Relaxed structures: P3121 BiPO4(10-10) on Fm-3m MgO(100)

1 cell of BiPO4(10-10) on 5 of MgO(100), with [1-210] along [01-3]; the film is strained by +2.7% and −4.8% in the plane and +0.8% along its normal. The learned potential PET-MAD placed the film on the substrate, for up to three pairs of terminations. DFT then relaxed up to 6 Å on each side of the interface, with the rest of the substrate held and the rest of the film rigid, and the same atoms of each slab alone.

The interface (9 Bi, 45 Mg, 81 O and 9 P atoms), relaxed in r2SCAN+rVV10:
144
Lattice="2.9591 5.9181 0 -5.9181 2.9591 0 0 0 50.4" pbc="T T F"
O -1.482 1.479 7.132
Mg -2.962 2.959 7.147
Mg -0.003 2.959 7.147
O -4.441 4.438 7.132
O -1.482 4.438 7.132
O 1.477 4.438 7.132
Mg -2.962 5.918 7.147
Mg -0.003 5.918 7.147
Mg 2.956 5.918 7.147
O -1.482 7.397 7.132
Mg -1.482 1.479 9.236
Mg -4.441 4.439 9.236
Mg -1.482 4.439 9.236
Mg 1.477 4.439 9.236
Mg -1.482 7.397 9.236
O -2.962 2.958 9.254
O -0.003 2.959 9.254
O -2.962 5.918 9.254
O -0.003 5.918 9.254
O 2.956 5.918 9.254
O -1.481 1.479 11.348
Mg -2.961 2.959 11.33
Mg -0.002 2.959 11.33
O -4.44 4.438 11.348
O -1.481 4.438 11.348
O 1.478 4.438 11.348
Mg -2.961 5.918 11.33
Mg -0.002 5.918 11.33
Mg 2.957 5.918 11.33
O -1.481 7.397 11.348
O 0 0 13.43
Mg -1.48 1.48 13.43
O -2.959 2.959 13.43
O 0 2.959 13.43
Mg -4.439 4.439 13.43
Mg -1.48 4.439 13.43
Mg 1.48 4.439 13.43
O -2.959 5.918 13.43
O 0 5.918 13.43
Mg -1.48 7.398 13.43
Mg 0 0 15.523
O -1.48 1.48 15.523
Mg -2.959 2.959 15.523
Mg 0 2.959 15.523
O -4.439 4.439 15.523
O -1.48 4.439 15.523
O 1.48 4.439 15.523
Mg -2.959 5.918 15.523
Mg 0 5.918 15.523
O -1.48 7.398 15.523
O 0 0 17.615
Mg -1.48 1.48 17.615
O -2.959 2.959 17.615
O 0 2.959 17.615
Mg -4.439 4.439 17.615
Mg -1.48 4.439 17.615
Mg 1.48 4.439 17.615
O -2.959 5.918 17.615
O 0 5.918 17.615
Mg -1.48 7.398 17.615
O -1.48 1.476 19.716
Mg -2.964 2.952 19.712
Mg 0.005 2.955 19.714
O -4.435 4.442 19.717
O -1.48 4.437 19.699
O 1.479 4.435 19.721
Mg -2.961 5.925 19.717
Mg 0.003 5.918 19.715
O -1.475 7.393 19.718
Mg -2.954 8.871 19.722
Mg -1.475 4.45 21.745
Mg -1.486 1.47 21.808
O -2.935 2.97 21.815
O -0.014 2.982 21.822
Mg -4.417 4.439 21.818
Mg 1.476 4.44 21.845
O -2.936 5.895 21.846
O -0.031 5.899 21.837
O -2.947 8.867 21.794
Mg -1.486 7.367 21.852
O -1.482 1.506 23.823
Mg -0.006 0.016 23.867
Mg -2.999 2.907 23.889
Mg 0.051 2.882 23.906
O -4.397 4.384 23.86
O 1.466 4.465 23.893
O -1.492 7.385 23.99
Mg -3.029 5.966 24.1
Mg 0.096 5.987 24.083
O -1.494 4.426 24.392
O 0.017 2.616 25.871
O -3.357 5.903 26.282
O 0.483 6.046 26.335
Bi -1.282 4.285 26.594
P 1.173 2.565 26.912
O -2.511 2.472 27.281
O -4.684 4.166 27.557
P 0.394 6.913 27.603
O 0.776 3.79 27.792
Bi -2.812 7.891 27.836
O -0.952 6.587 28.316
O 1.509 6.509 28.647
O -3.312 6.24 29.31
O 0.163 2.524 30.085
O -5.09 2.625 30.096
P 1.48 3.261 30.37
Bi -1.499 4.807 30.635
O -2.627 2.74 30.792
O 0.98 4.664 30.797
Bi -1.018 0.882 30.951
P -4.045 2.292 31.196
O -3.649 5.525 31.484
O -0.894 6.725 31.49
O -4.609 3.007 32.432
O -1.331 4.448 32.828
O -0.47 2.064 33.122
P -1.026 3.325 33.826
Bi -4.099 4.626 33.834
O -2.368 3.081 34.549
O 0.084 3.706 34.817
O -5.058 3.216 35.218
O -3.59 5.544 36.153
O 1.584 5.515 36.165
P -0.045 0.291 36.458
Bi -2.978 1.848 36.707
O -0.5 1.705 36.868
O -1.148 5.699 36.864
Bi 0.461 3.841 37.023
P -2.566 5.251 37.267
O -5.116 2.583 37.552
O -2.395 3.752 37.553
O -3.105 5.984 38.503
O 0.114 7.316 38.902
O 1.156 4.976 39.093
Bi -2.636 7.783 39.838
P 0.702 6.273 39.854
O -0.993 0.746 40.581
O -0.516 5.943 40.79
O 0.305 2.942 41.451
O -3.224 6.68 41.571
Bi -1.008 4.423 42.247
P 1.518 3.204 42.434
O -3.898 5.03 43.244
O 0.873 4.413 43.261

The strained slab of P3121 BiPO4(10-10) alone (9 Bi, 36 O and 9 P atoms), relaxed in r2SCAN+rVV10:
54
Lattice="2.9591 5.9181 0 -5.9181 2.9591 0 0 0 30.72" pbc="T T F"
O -1.896 3.755 6.545
O -2.22 1.18 7.505
O -2.928 5.83 7.474
O -4.275 3.725 7.639
P -2.874 4.302 7.635
Bi -0.558 2.721 7.887
O 0.764 4.713 8.385
P 0.57 6.194 8.716
Bi -2.508 7.574 8.698
O -2.096 3.838 8.957
O -0.76 6.431 9.463
O -1.219 0.688 9.679
O -3.433 6.199 10.145
O 0.192 2.535 10.945
O -5.041 2.582 11.038
P 1.508 3.248 11.319
Bi -1.461 4.792 11.583
O -2.589 2.725 11.739
O 1.018 4.649 11.744
Bi -0.98 0.867 11.898
P -4.007 2.277 12.143
O -3.611 5.51 12.432
O -0.856 6.71 12.437
O -4.57 2.992 13.38
O -1.293 4.433 13.775
O -0.432 2.049 14.069
P -0.988 3.31 14.773
Bi -4.061 4.611 14.782
O -2.33 3.066 15.497
O 0.122 3.691 15.764
O -5.02 3.201 16.166
O -3.552 5.529 17.1
O 1.622 5.5 17.113
P -0.007 0.276 17.405
Bi -2.94 1.832 17.654
O -0.461 1.689 17.816
O -1.109 5.684 17.811
Bi 0.499 3.826 17.97
P -2.528 5.236 18.215
O -5.078 2.568 18.5
O -2.357 3.737 18.5
O -3.067 5.969 19.45
O 0.152 7.301 19.849
O 1.194 4.96 20.04
P 0.74 6.258 20.801
Bi -2.598 7.768 20.785
O -0.955 0.731 21.528
O -0.478 5.928 21.737
O 0.343 2.927 22.398
O -3.186 6.664 22.518
Bi -0.97 4.408 23.194
P 1.556 3.189 23.381
O 0.911 4.398 24.208
O -3.86 5.015 24.191
